Relaxed surfaces of TiNHf2 (R-3m)

Miller indices refer to the conventional cell with roughly a = 3.1 Å, c = 22.7 Å. A slab's termination, or an adsorbate's site, needn't be the most stable one. Unless it was free, the lattice is the bulk crystal's, which may come from another functional.

A (10-14) slab (20 Hf, 10 N and 10 Ti atoms), relaxed in r2SCAN:
40
Lattice="6.316 0 0 3.1318 8.3864 0 0 0 25.352" pbc="T T F"
Hf 3.104 7.51 7.568
Hf 6.262 7.51 7.568
N 1.553 0.63 7.687
N 4.711 0.63 7.687
Ti 4.654 4.928 8.002
Ti 7.812 4.928 8.002
Hf 3.133 2.147 8.064
Hf 6.291 2.147 8.064
Hf 1.553 0.189 9.995
Hf 4.711 0.189 9.995
Ti 3.115 5.981 10.148
Ti 6.273 5.981 10.148
N 3.135 1.813 10.197
N 6.293 1.813 10.197
Hf 1.556 3.422 10.463
Hf 4.714 3.422 10.463
Hf 3.136 1.445 12.419
Hf 6.294 1.445 12.419
N 1.556 3.016 12.676
N 4.714 3.016 12.676
Ti 4.701 7.209 12.676
Ti 7.859 7.209 12.676
Hf 3.135 4.587 12.933
Hf 6.293 4.587 12.933
Hf 1.556 2.61 14.889
Hf 4.714 2.61 14.889
Ti 3.156 0.051 15.204
Ti 6.314 0.051 15.204
N 3.136 4.219 15.155
N 6.294 4.219 15.155
Hf 4.718 5.843 15.357
Hf 7.876 5.843 15.357
Hf 3.138 3.885 17.287
Hf 6.296 3.885 17.287
Ti 1.617 1.105 17.35
Ti 4.775 1.105 17.35
N 4.718 5.403 17.665
N 7.876 5.403 17.665
Hf 3.141 6.909 17.784
Hf 6.299 6.909 17.784

A (1 0 -1 10) slab (24 Hf, 12 N and 12 Ti atoms), relaxed in r2SCAN:
48
Lattice="6.316 0 0 -0.0069 11.8158 0 0 0 24.6065" pbc="T T F"
Hf 3.104 3.096 7.55
Hf 6.262 3.096 7.55
N 1.517 1.571 7.828
N 4.675 1.571 7.828
Hf 3.086 0.107 8.344
Hf 6.244 0.107 8.344
Ti 2.975 8.238 8.326
Ti 6.133 8.238 8.326
Hf 1.54 5.394 9.198
Hf 4.698 5.394 9.198
N 3.107 3.795 9.564
N 6.265 3.795 9.564
Ti 1.481 9.938 9.957
Ti 4.639 9.938 9.957
Hf 1.512 2.205 10.058
Hf 4.67 2.205 10.058
Hf 0.007 7.499 11.021
Hf 3.165 7.499 11.021
N 1.562 5.92 11.348
N 4.72 5.92 11.348
Ti 3.117 0.037 11.456
Ti 6.275 0.037 11.456
Hf 3.12 4.352 11.726
Hf 6.278 4.352 11.726
Hf 1.62 9.56 12.881
Hf 4.778 9.56 12.881
Ti 1.629 2.059 13.15
Ti 4.787 2.059 13.15
N 0.019 7.992 13.259
N 3.177 7.992 13.259
Hf 1.575 6.413 13.586
Hf 4.733 6.413 13.586
Hf 0.069 11.708 14.549
Hf 3.227 11.708 14.549
Ti 0.1 3.974 14.65
Ti 3.258 3.974 14.65
N 1.633 10.117 15.043
N 4.791 10.117 15.043
Hf 0.042 8.518 15.409
Hf 3.2 8.518 15.409
Hf 1.66 1.989 16.263
Hf 4.818 1.989 16.263
Ti 1.765 5.674 16.28
Ti 4.923 5.674 16.28
N 0.072 0.525 16.779
N 3.23 0.525 16.779
Hf 1.636 10.816 17.056
Hf 4.794 10.816 17.056

A (01-12) slab (16 Hf, 8 N and 8 Ti atoms), relaxed in r2SCAN:
32
Lattice="6.316 0 0 -0.0454 7.7875 0 0 0 25.3533" pbc="T T F"
Hf 1.597 0.686 7.64
Hf 4.755 0.686 7.64
N 0.023 1.811 8.596
N 3.181 1.811 8.596
Ti 1.508 5.866 9.051
Ti 4.666 5.866 9.051
Hf 1.608 2.897 9.76
Hf 4.766 2.897 9.76
Hf 0.012 0.185 10.223
Hf 3.17 0.185 10.223
N 1.602 1.324 11.347
N 4.76 1.324 11.347
Ti 3.097 5.165 11.354
Ti 6.255 5.165 11.354
Hf 0.039 2.392 12.516
Hf 3.197 2.392 12.516
Hf 1.536 7.372 12.837
Hf 4.694 7.372 12.837
N 0.018 0.654 14.006
N 3.176 0.654 14.006
Ti 1.635 4.6 13.999
Ti 4.793 4.6 13.999
Hf 1.608 1.792 15.13
Hf 4.766 1.792 15.13
Hf -0.033 6.868 15.593
Hf 3.125 6.868 15.593
Ti 0.067 3.899 16.302
Ti 3.225 3.899 16.302
N 1.597 0.166 16.757
N 4.755 0.166 16.757
Hf 0.023 1.291 17.713
Hf 3.181 1.291 17.713

A (0001) slab (8 Hf, 4 N and 4 Ti atoms), relaxed in r2SCAN with the first 6 atoms held:
16
Lattice="3.1483 0 0 0 5.4753 0 0 0 27.6745" pbc="T T F"
N 1.574 0.89 11.283
N 0 3.628 11.283
Hf 1.574 2.718 12.608
Hf 0 5.456 12.608
Ti 0 1.78 15.067
Ti 1.574 4.518 15.067
Ti 0 0.012 7.585
Ti 1.574 2.75 7.585
Hf 0 1.796 9.926
Hf 1.574 4.534 9.926
Hf 1.574 0.834 17.572
Hf 0 3.571 17.572
N 1.574 2.662 18.871
N 0 5.399 18.871
Hf 0 1.745 20.146
Hf 1.574 4.482 20.146

A (10-11) slab (16 Hf, 8 N and 8 Ti atoms, net moment 0.3 μB), relaxed in r2SCAN:
32
Lattice="3.1483 0 0 0 15.2537 0 0 0 25.864" pbc="T T F"
Ti 1.574 0.498 7.878
Hf 0 2.982 8.151
Hf 1.574 10.292 8.362
N 1.574 4.388 8.797
N 0 11.718 8.816
Hf 1.574 13.168 9.485
Hf 0 5.692 9.63
Ti 0 0.637 10.132
Ti 1.574 8.329 10.541
Hf 1.574 3.193 10.805
Hf 0 10.81 10.94
N 0 4.672 11.538
N 1.574 12.281 11.56
Hf 0 13.696 12.244
Hf 1.574 6.087 12.326
Ti 1.574 1.061 12.876
Ti 0 8.629 12.988
Hf 0 3.602 13.538
Hf 1.574 11.247 13.62
N 1.574 5.017 14.327
N 0 12.662 14.304
Hf 1.574 14.133 14.924
Hf 0 6.496 15.06
Ti 0 1.36 15.323
Ti 1.574 9.052 15.732
Hf 1.574 3.998 16.234
Hf 0 11.775 16.379
N 1.574 13.225 17.048
N 0 5.301 17.067
Hf 0 14.651 17.502
Hf 1.574 6.707 17.713
Ti 0 9.191 17.986

A (01-13) slab (24 Hf, 12 N and 12 Ti atoms, net moment 1.1 μB), relaxed in r2SCAN with the first 17 atoms held:
48
Lattice="3.1483 0 0 -1.5742 24.0941 0 0 0 26.1989" pbc="T T F"
N 1.574 19.314 11.38
Hf 1.574 9.727 11.799
Hf 0 12.531 11.821
Ti 0 23.176 11.81
N 0 2.945 12.24
Ti 1.574 6.808 12.67
Hf 1.574 17.452 12.658
Hf 0 20.257 12.681
N 0 10.67 13.099
Hf 0 1.084 13.518
Hf 1.574 3.888 13.54
Ti 1.574 14.533 13.529
N 0 18.396 13.959
Hf 0 8.809 14.378
Hf 1.574 11.613 14.4
Ti 1.574 22.258 14.389
N 1.574 2.027 14.819
Hf 1.574 19.133 7.629
N 0 12.272 8.135
Hf 0 2.772 8.495
Ti 1.574 16.373 8.658
N 0 20.137 8.715
Hf 1.574 13.268 8.984
Hf 0 10.613 9.257
Ti 0 0.006 9.575
N 1.574 3.778 9.572
Hf 1.574 21.079 10.003
Hf 0 18.318 10.121
Ti 0 7.725 10.43
N 1.574 11.554 10.454
Hf 0 4.728 10.861
Ti 0 15.388 10.87
Hf 1.574 1.963 10.988
Hf 1.574 19.374 15.209
Ti 0 5.936 15.326
Hf 0 16.599 15.336
N 1.574 9.777 15.654
Ti 0 13.558 15.821
Hf 0 3.029 16.09
Hf 1.574 0.266 16.197
N 1.574 17.557 16.623
Ti 0 21.333 16.619
Hf 1.574 7.942 16.933
Hf 0 10.669 16.891
N 0 1.204 17.483
Ti 1.574 4.987 17.577
Hf 0 18.563 17.699
Hf 1.574 2.202 18.578

A (10-17) slab (24 Hf, 12 N and 12 Ti atoms, net moment 0.9 μB), relaxed in r2SCAN:
48
Lattice="3.1483 0 0 0 19.863 0 0 0 27.5145" pbc="T T F"
Ti 0 0.545 7.888
N 0 15.867 8.431
Hf 1.574 17.439 8.438
N 1.574 5.748 8.483
Hf 0 7.261 8.492
Hf 0 4.205 8.707
Hf 1.574 14.358 8.685
Ti 0 11.811 9.722
Ti 1.574 1.95 9.86
Hf 0 19.269 10.44
Hf 1.574 9.19 10.51
N 0 7.568 10.633
N 1.574 17.612 10.555
Hf 1.574 5.95 10.813
Hf 0 15.965 10.775
Ti 1.574 13.439 11.531
Ti 0 3.565 11.754
Hf 1.574 1.097 12.595
Hf 0 11.004 12.551
N 1.574 9.389 12.705
N 0 19.36 12.695
Hf 1.574 17.76 12.8
Hf 0 7.775 12.857
Ti 0 15.291 13.693
Ti 1.574 5.28 13.821
Hf 0 2.811 14.714
Hf 1.574 12.797 14.657
N 1.574 1.211 14.819
N 0 11.182 14.809
Hf 0 19.474 14.92
Hf 1.574 9.567 14.963
Ti 1.574 17.006 15.76
Ti 0 7.132 15.984
Hf 1.574 4.606 16.739
Hf 0 14.621 16.701
N 1.574 13.003 16.882
N 0 2.959 16.959
Hf 0 11.381 17.004
Hf 1.574 1.302 17.075
Ti 0 18.621 17.654
Ti 1.574 8.76 17.793
Hf 0 6.214 18.829
Hf 1.574 16.366 18.808
Hf 1.574 13.31 19.023
N 0 14.823 19.032
Hf 0 3.132 19.076
N 1.574 4.705 19.084
Ti 1.574 0.164 19.627

A (01-18) slab (24 Hf, 12 N and 12 Ti atoms), relaxed in r2SCAN:
48
Lattice="6.316 0 0 3.0933 10.5143 0 0 0 25.5975" pbc="T T F"
Hf 1.592 1.635 7.572
Hf 4.75 1.635 7.572
Ti 1.503 4.709 8.139
Ti 4.661 4.709 8.139
N 4.689 10.128 8.06
N 7.847 10.128 8.06
Hf 4.686 8.044 8.335
Hf 7.844 8.044 8.335
Hf 3.11 10.444 9.543
Hf 6.268 10.444 9.543
Ti 3.121 2.919 9.742
Ti 6.279 2.919 9.742
N 3.107 8.207 9.83
N 6.265 8.207 9.83
Hf 3.099 5.99 10.237
Hf 6.257 5.99 10.237
Hf 4.684 8.5 11.447
Hf 7.842 8.5 11.447
N 4.689 6.314 11.83
N 7.847 6.314 11.83
Ti 1.596 1.062 11.864
Ti 4.754 1.062 11.864
Hf 1.527 4.098 12.182
Hf 4.685 4.098 12.182
Hf 3.122 6.599 13.416
Hf 6.28 6.599 13.416
Ti 3.053 9.635 13.733
Ti 6.211 9.635 13.733
N 3.118 4.383 13.767
N 6.276 4.383 13.767
Hf 3.122 2.197 14.151
Hf 6.28 2.197 14.151
Hf 1.55 4.707 15.361
Hf 4.708 4.707 15.361
N 1.542 2.49 15.767
N 4.7 2.49 15.767
Ti 4.686 7.778 15.855
Ti 7.844 7.778 15.855
Hf 1.539 0.253 16.054
Hf 4.697 0.253 16.054
Hf 3.121 2.653 17.262
Hf 6.279 2.653 17.262
N 3.118 0.569 17.537
N 6.276 0.569 17.537
Ti 3.146 5.988 17.459
Ti 6.304 5.988 17.459
Hf 3.057 9.062 18.026
Hf 6.215 9.062 18.026

A (01-11) slab (24 Hf, 12 N and 12 Ti atoms, net moment 0.4 μB), relaxed in r2SCAN with the first 19 atoms held:
48
Lattice="3.1483 0 0 -1.5742 22.8483 0 0 0 27.0813" pbc="T T F"
Hf 1.574 4.761 11.422
Ti 0 14.816 11.727
Hf 0 2.024 12.033
N 1.574 10.956 12.181
Hf 0 19.889 12.328
Ti 0 7.096 12.634
Hf 1.574 17.152 12.94
N 1.574 3.236 13.087
Hf 0 12.169 13.235
Ti 1.574 22.225 13.541
Hf 1.574 9.432 13.846
N 0 18.365 13.994
Hf 0 4.449 14.142
Ti 1.574 14.505 14.447
Hf 1.574 1.712 14.753
N 0 10.645 14.901
Hf 1.574 19.577 15.048
Ti 1.574 6.784 15.354
Hf 0 16.84 15.66
Hf 1.574 17.703 7.671
Ti 0 0.092 8.529
N 0 18.926 8.475
Hf 1.574 9.96 8.565
Hf 1.574 2.412 9.396
N 0 11.18 9.396
Ti 1.574 15.242 9.361
Hf 1.574 20.146 9.532
Ti 1.574 7.522 10.234
Hf 0 17.477 10.276
N 0 3.577 10.362
Hf 1.574 12.388 10.441
Ti 0 22.573 10.783
Hf 0 9.727 11.178
N 1.574 18.726 11.285
N 0 2.872 15.806
Hf 1.574 11.873 15.901
Ti 0 21.896 16.025
Hf 0 9.208 16.643
Hf 1.574 4.117 16.823
Ti 0 14.084 16.837
N 1.574 18.089 16.76
Hf 0 1.446 17.476
Hf 0 19.298 17.619
Ti 0 6.345 17.741
N 1.574 10.42 17.686
Hf 0 11.64 18.512
N 1.574 2.563 18.591
Hf 0 3.806 19.418

A (02-27) slab (36 Hf, 18 N and 18 Ti atoms, net moment 2.4 μB), relaxed in r2SCAN with the first 30 atoms held:
72
Lattice="6.316 0 0 1.4785 16.4359 0 0 0 26.5075" pbc="T T F"
Hf 1.553 5.339 11.269
Hf 4.711 5.339 11.269
N 1.504 14.954 11.369
N 4.662 14.954 11.369
Hf 3.134 8.132 11.469
Hf 6.292 8.132 11.469
Ti 1.582 2.361 11.997
Ti 4.74 2.361 11.997
Hf 1.507 13.025 12.526
Hf 4.665 13.025 12.526
N 3.138 6.203 12.625
N 6.296 6.203 12.625
Hf 3.089 15.818 12.725
Hf 6.247 15.818 12.725
Ti 1.536 10.046 13.254
Ti 4.694 10.046 13.254
Hf 3.142 4.274 13.782
Hf 6.3 4.274 13.782
N 3.093 13.889 13.882
N 6.251 13.889 13.882
Hf 1.565 7.067 13.982
Hf 4.723 7.067 13.982
Ti 3.17 1.296 14.51
Ti 6.328 1.296 14.51
Hf 3.096 11.96 15.039
Hf 6.254 11.96 15.039
N 1.569 5.138 15.138
N 4.727 5.138 15.138
Hf 1.52 14.753 15.238
Hf 4.678 14.753 15.238
Hf 1.509 14.99 7.618
Hf 4.667 14.987 7.604
Ti 1.499 12.147 8.505
Ti 4.657 12.152 8.529
Hf 3.129 6.449 8.847
Hf 6.293 6.453 8.845
N 3.092 15.929 8.752
N 6.24 15.929 8.752
Hf 1.552 9.181 8.985
Hf 4.711 9.151 8.961
Ti 3.124 3.468 9.774
Ti 6.277 3.462 9.778
Hf 0.033 0.361 10.09
Hf 3.191 0.364 10.091
N 4.712 7.25 10.134
N 1.555 7.25 10.135
Hf 3.081 14.035 10.053
Hf 6.241 14.037 10.054
Ti 3.193 11.075 10.693
Ti 6.165 11.082 10.69
Ti 3.074 9.028 15.78
Ti 6.355 9.027 15.781
Hf 1.559 3.289 16.41
Hf 4.717 3.29 16.41
Hf 3.147 6.05 16.444
Hf 6.309 6.049 16.445
N 1.517 12.845 16.46
N 4.675 12.843 16.458
Ti 1.63 0.242 16.706
Ti 4.788 0.241 16.707
Hf 3.095 13.702 17.711
Hf 6.253 13.702 17.711
N 3.143 4.162 17.754
N 6.3 4.162 17.753
Hf 1.513 11.044 17.812
Hf 4.672 11.047 17.813
Ti 4.751 7.936 17.937
Ti 1.593 7.933 17.96
N 3.096 11.977 18.729
N 6.251 11.977 18.729
Hf 1.569 5.097 18.891
Hf 4.728 5.103 18.89

A (10-11) slab (8 Hf, 4 N and 4 Ti atoms, net moment 0.1 μB), relaxed in r2SCAN with the first 6 atoms held:
16
Lattice="3.1483 0 0 -1.5742 7.6269 0 0 0 25.2418" pbc="T T F"
Hf 1.574 3.244 10.838
N 0 4.673 11.574
Hf 1.574 6.101 12.31
Ti 1.574 1.031 12.932
Hf 0 3.588 13.554
N 1.574 5.016 14.29
Ti 1.574 0.528 7.909
Hf 0 2.966 8.18
N 1.574 4.337 8.821
Hf 0 5.705 9.578
Ti 0 0.716 10.194
Hf 0 6.497 14.97
Ti 0 1.375 15.428
Hf 1.574 4.094 16.268
N 0 5.446 17.062
Hf 1.574 6.88 17.556

A (02-21) slab (32 Hf, 16 N and 16 Ti atoms), relaxed in r2SCAN with the first 26 atoms held:
64
Lattice="6.316 0 0 -1.6602 15.1631 0 0 0 26.5196" pbc="T T F"
N 0.006 3.318 11.217
N 3.164 3.318 11.217
Hf -0.036 9.549 11.586
Hf 3.122 9.549 11.586
Ti -0.052 14.648 11.898
Ti 3.106 14.648 11.898
Hf 1.591 4.583 12.21
Hf 4.749 4.583 12.21
N 1.549 10.814 12.579
N 4.707 10.814 12.579
Hf 0.01 1.882 12.948
Hf 3.168 1.882 12.948
Ti -0.007 6.98 13.26
Ti 3.151 6.98 13.26
Hf -0.024 12.079 13.572
Hf 3.134 12.079 13.572
N 1.595 3.146 13.941
N 4.753 3.146 13.941
Hf 1.553 9.377 14.31
Hf 4.711 9.377 14.31
Ti 1.536 14.476 14.622
Ti 4.694 14.476 14.622
Hf 0.022 4.411 14.934
Hf 3.18 4.411 14.934
N -0.02 10.642 15.303
N 3.138 10.642 15.303
Hf 0.008 2.106 7.658
Hf 3.165 2.106 7.658
N 1.591 3.377 8.417
N 4.749 3.377 8.417
Ti -0.07 7.428 8.354
Ti 3.088 7.428 8.354
Hf 1.544 9.799 8.94
Hf 4.702 9.799 8.94
Hf 0.013 4.619 9.401
Hf 3.171 4.619 9.401
Ti 1.484 14.931 9.49
Ti 4.642 14.931 9.49
N -0.03 10.993 9.795
N 3.128 10.993 9.795
Hf 1.584 2.03 10.283
Hf 4.742 2.03 10.283
Ti 1.532 7.165 10.585
Ti 4.69 7.165 10.585
Hf 1.555 12.196 10.826
Hf 4.713 12.196 10.826
Ti 1.58 6.814 15.737
Ti 4.738 6.814 15.737
Hf 1.589 1.854 15.803
Hf 4.747 1.854 15.803
Hf 1.563 11.919 16.255
Hf 4.721 11.919 16.255
N 0.016 3.11 16.793
N 3.174 3.11 16.793
Hf -0.017 9.293 17.04
Hf 3.141 9.293 17.04
Ti -0.001 14.201 17.025
Ti 3.157 14.201 17.025
Hf 1.589 4.413 17.531
Hf 4.747 4.413 17.531
N 1.559 10.466 18.099
N 4.717 10.466 18.099
Hf -0.014 11.741 18.863
Hf 3.144 11.741 18.863
